Relaxed structures: I-42m NiSi3P4(102) on P42/nmc ZrO2(100)

1 cell of NiSi3P4(102) on 4 of ZrO2(100), with [010] along [001]; the film is strained by +0.9% and −1.5% in the plane and +0.2% along its normal. The learned potential PET-MAD placed the film on the substrate, for up to three pairs of terminations. DFT then relaxed up to 6 Å on each side of the interface, with the rest of the substrate held and the rest of the film rigid, and the same atoms of each slab alone.

The interface (13 Ni, 88 O, 52 P, 39 Si and 44 Zr atoms), relaxed in r2SCAN+rVV10:
236
Lattice="0 5.2012 0 -14.3834 0 0 0 0 56" pbc="T T F"
O -12.586 0.977 6.561
O -8.991 0.977 6.561
O -5.395 0.977 6.561
O -1.799 0.977 6.561
O -12.586 3.428 6.616
O -8.99 3.428 6.616
O -5.395 3.428 6.616
O -1.799 3.428 6.616
Zr -10.788 2.107 6.9
Zr -7.192 2.107 6.9
Zr -3.596 2.107 6.9
Zr 0 2.107 6.9
Zr -12.585 4.759 8.166
Zr -8.989 4.759 8.166
Zr -5.393 4.759 8.166
Zr -1.797 4.759 8.166
O -14.382 0.749 8.419
O -10.786 0.749 8.419
O -7.19 0.749 8.419
O -3.594 0.749 8.419
O -10.789 3.389 8.453
O -7.193 3.389 8.453
O -3.597 3.389 8.453
O -0.001 3.389 8.453
O -12.588 4.185 10.229
O -8.992 4.185 10.229
O -5.396 4.185 10.229
O -1.8 4.185 10.229
O -12.585 1.598 10.384
O -8.989 1.598 10.384
O -5.393 1.598 10.384
O -1.797 1.598 10.384
Zr -14.381 2.546 10.387
Zr -10.785 2.546 10.387
Zr -7.189 2.546 10.387
Zr -3.593 2.546 10.387
Zr -12.585 0 12.071
Zr -8.99 0 12.071
Zr -5.394 0 12.071
Zr -1.798 0 12.071
O -10.787 1.041 12.071
O -7.192 1.041 12.071
O -3.596 1.041 12.071
O 0 1.041 12.071
O -10.787 3.642 12.071
O -7.192 3.642 12.071
O -3.596 3.642 12.071
O 0 3.642 12.071
O -12.585 1.559 13.869
O -8.99 1.559 13.869
O -5.394 1.559 13.869
O -1.798 1.559 13.869
Zr -10.787 2.601 13.869
Zr -7.192 2.601 13.869
Zr -3.596 2.601 13.869
Zr 0 2.601 13.869
O -12.585 4.16 13.869
O -8.99 4.16 13.869
O -5.394 4.16 13.869
O -1.798 4.16 13.869
Zr -12.585 0 15.667
Zr -8.99 0 15.667
Zr -5.394 0 15.667
Zr -1.798 0 15.667
O -10.787 1.041 15.667
O -7.192 1.041 15.667
O -3.596 1.041 15.667
O 0 1.041 15.667
O -10.787 3.642 15.667
O -7.192 3.642 15.667
O -3.596 3.642 15.667
O 0 3.642 15.667
O -12.585 1.559 17.465
O -8.99 1.559 17.465
O -5.394 1.559 17.465
O -1.798 1.559 17.465
Zr -10.787 2.601 17.465
Zr -7.192 2.601 17.465
Zr -3.596 2.601 17.465
Zr 0 2.601 17.465
O -12.585 4.16 17.465
O -8.99 4.16 17.465
O -5.394 4.16 17.465
O -1.798 4.16 17.465
Zr -12.585 0 19.263
Zr -8.99 0 19.263
Zr -5.394 0 19.263
Zr -1.798 0 19.263
O -10.787 1.041 19.263
O -7.192 1.041 19.263
O -3.596 1.041 19.263
O 0 1.041 19.263
O -10.787 3.642 19.263
O -7.192 3.642 19.263
O -3.596 3.642 19.263
O 0 3.642 19.263
Zr -14.371 2.58 21.016
Zr -3.603 2.593 21.033
O -12.583 4.129 21.05
O -8.988 4.144 21.013
O -1.807 4.145 21.017
O -12.613 1.531 21.057
O -5.357 1.542 21.056
O -1.799 1.518 21.142
Zr -10.773 2.625 21.084
Zr -7.211 2.624 21.097
O -5.393 4.136 21.061
O -8.998 1.539 21.201
O -0.046 3.705 22.736
O -3.539 3.71 22.768
O -10.732 3.787 22.79
O -7.266 3.784 22.804
Zr -1.819 5.082 22.845
Zr -12.574 5.077 22.874
Zr -5.387 5.114 22.866
O -10.969 1.163 23.036
O -7.023 1.161 22.983
Zr -8.984 5.16 22.979
O -0.004 1.076 23.139
O -3.59 1.083 23.171
O -12.597 3.728 24.395
O -5.391 3.756 24.379
O -9.013 3.794 24.516
O -1.776 3.807 24.465
O -8.97 1.29 24.63
Zr -14.373 2.687 24.579
Zr -10.687 2.632 24.691
Zr -7.275 2.643 24.689
Zr -3.621 2.783 24.69
O -12.674 1.393 25.387
O -5.441 1.475 25.413
O -1.704 1.475 25.409
Ni -9.007 0.87 26.564
P -10.693 4.538 26.748
P -7.301 4.487 26.733
Si -12.563 0.52 26.803
Si -5.445 0.517 26.79
Si -1.825 0.514 26.766
P -3.619 4.437 26.807
P -0.015 4.358 26.831
P -9.002 1.879 28.433
P -5.344 1.94 28.572
P -1.883 1.851 28.58
Si -10.775 3.246 28.561
Ni -3.575 3.156 28.566
Si -7.203 3.254 28.584
P -12.54 1.823 28.67
Si -0.011 3.091 28.696
P -3.622 4.399 30.318
Si -1.813 0.542 30.426
Ni -12.573 0.583 30.424
Si -8.987 0.596 30.382
Si -5.39 0.597 30.392
P -10.852 4.509 30.416
P -7.173 4.441 30.518
P -14.292 4.517 30.451
P -12.587 1.825 32.168
P -5.452 1.907 32.228
Si -14.379 3.17 32.246
Si -10.772 3.174 32.239
Ni -7.173 3.185 32.248
Si -3.583 3.181 32.245
P -1.783 1.81 32.319
P -8.893 1.908 32.263
P -7.189 4.426 33.996
Si -12.567 0.58 34.072
Si -8.981 0.569 34.074
Si -5.373 0.573 34.067
Ni -1.774 0.585 34.076
P -10.767 4.411 34.147
P -3.494 4.508 34.091
P -0.053 4.508 34.056
P -1.79 1.825 35.824
P -12.479 1.908 35.919
P -9.038 1.907 35.884
Si -14.358 3.174 35.895
Ni -10.759 3.185 35.904
Si -7.168 3.181 35.9
Si -3.582 3.17 35.902
P -5.369 1.81 35.975
Si -12.567 0.569 37.73
Si -8.96 0.573 37.723
Ni -5.36 0.585 37.732
Si -1.77 0.58 37.728
P -10.775 4.426 37.652
P -7.08 4.508 37.746
P -3.639 4.508 37.712
P -14.353 4.411 37.803
P -5.376 1.825 39.48
P -12.624 1.907 39.54
P -8.955 1.81 39.631
P -1.681 1.908 39.575
Ni -14.345 3.185 39.56
Si -10.755 3.181 39.556
Si -7.168 3.17 39.557
Si -3.561 3.174 39.551
P -14.361 4.426 41.307
Si -12.546 0.573 41.379
Ni -8.946 0.585 41.388
Si -5.356 0.58 41.384
Si -1.769 0.569 41.385
P -10.666 4.508 41.402
P -7.225 4.508 41.368
P -3.556 4.411 41.459
P -8.962 1.825 43.135
P -5.267 1.908 43.23
P -1.826 1.907 43.196
Si -14.341 3.181 43.212
Si -10.754 3.17 43.213
Si -7.147 3.174 43.207
Ni -3.547 3.185 43.216
P -12.541 1.81 43.287
Si -1.802 0.571 45.044
Si -8.882 0.66 45.032
P -3.608 4.413 44.974
P -14.333 4.508 45.019
P -10.714 4.532 45.01
Si -5.347 0.648 45.076
P -7.115 4.476 45.076
Ni -12.52 0.517 45.171
P -12.603 2.157 46.625
P -1.783 1.8 46.942
P -8.737 1.958 46.879
P -5.511 1.958 46.916
Si -10.652 3.172 46.852
Si -3.56 3.218 46.977
Si -0.138 3.352 46.966
Ni -7.158 3.593 47.096
Si -12.49 0.183 47.538
Si -8.682 5.199 48.005
Ni -1.759 0.014 48.09
Si -5.553 5.156 48.091
P -10.714 4.485 48.645
P -14.178 4.611 48.732
P -3.624 4.377 48.829
P -7.175 4.559 49.413

The strained slab of I-42m NiSi3P4(102) alone (13 Ni, 52 P and 39 Si atoms), relaxed in r2SCAN+rVV10:
104
Lattice="0 5.2012 0 -14.3834 0 0 0 0 38.4" pbc="T T F"
P -3.607 4.394 7.541
P -7.15 4.258 8.068
P -10.977 4.489 8.134
P -0.046 4.395 8.275
Si -5.234 5.08 8.838
Ni -9.022 5.021 8.906
Si -2.082 5.116 8.896
Si -12.632 0.123 9.345
Ni -3.61 3.517 9.803
Si -7.246 3.15 9.945
Si -10.57 3.284 9.925
P -8.977 1.694 9.957
P -5.257 1.889 10.027
P -2.032 1.87 10.049
Si -0.085 3.082 10.073
P -12.514 2.07 10.286
Ni -12.601 0.451 11.752
P -3.647 4.381 11.818
Si -8.961 0.489 11.877
Si -1.867 0.548 11.896
Si -5.404 0.562 11.858
P -10.811 4.413 11.886
P -0.008 4.445 11.909
P -7.153 4.326 11.955
P -12.6 1.737 13.64
P -8.905 1.82 13.735
P -5.464 1.819 13.7
Si -10.785 3.086 13.711
Ni -7.185 3.097 13.72
Si -3.595 3.093 13.716
Si -0.008 3.082 13.717
P -1.795 1.722 13.791
Si -12.58 0.492 15.544
Si -8.993 0.481 15.546
Si -5.386 0.485 15.539
Ni -1.787 0.497 15.548
P -7.201 4.338 15.468
P -0.065 4.42 15.528
P -10.78 4.323 15.619
P -3.506 4.42 15.562
P -1.802 1.737 17.296
P -5.381 1.722 17.447
P -12.491 1.82 17.39
P -9.05 1.819 17.356
Si -14.371 3.086 17.367
Ni -10.771 3.097 17.376
Si -7.181 3.093 17.372
Si -3.594 3.082 17.373
P -10.787 4.338 19.123
Si -12.579 0.481 19.201
Si -8.972 0.485 19.195
Ni -5.373 0.497 19.204
Si -1.782 0.492 19.2
P -7.092 4.42 19.218
P -3.651 4.42 19.183
P -14.366 4.323 19.275
P -5.388 1.737 20.951
P -12.636 1.819 21.012
P -1.694 1.82 21.046
Ni -14.357 3.097 21.032
Si -10.767 3.093 21.028
Si -7.18 3.082 21.029
Si -3.573 3.086 21.023
P -8.967 1.722 21.103
P -14.373 4.338 22.779
P -7.237 4.42 22.839
Si -12.558 0.485 22.851
Ni -8.959 0.497 22.86
Si -5.368 0.492 22.856
Si -1.782 0.481 22.857
P -3.568 4.323 22.931
P -10.678 4.42 22.874
P -8.974 1.737 24.607
P -5.279 1.82 24.702
P -1.839 1.819 24.667
Si -14.353 3.093 24.684
Si -10.766 3.082 24.685
Si -7.159 3.086 24.679
Ni -3.56 3.097 24.688
P -12.553 1.722 24.759
P -3.62 4.325 26.446
Si -1.815 0.483 26.516
Si -8.895 0.572 26.504
Si -5.36 0.56 26.548
P -14.346 4.42 26.49
P -10.726 4.444 26.482
P -7.128 4.388 26.548
Ni -12.532 0.429 26.643
P -12.616 2.069 28.097
Si -10.665 3.084 28.324
P -1.795 1.712 28.414
P -8.749 1.87 28.351
P -5.523 1.87 28.387
Si -3.573 3.13 28.448
Si -0.15 3.264 28.438
Ni -7.17 3.505 28.568
Si -12.503 0.096 29.009
Si -8.694 5.111 29.477
Si -5.565 5.068 29.563
Ni -1.772 5.128 29.561
P -10.726 4.397 30.116
P -14.191 4.523 30.204
P -3.636 4.289 30.301
P -7.187 4.471 30.884
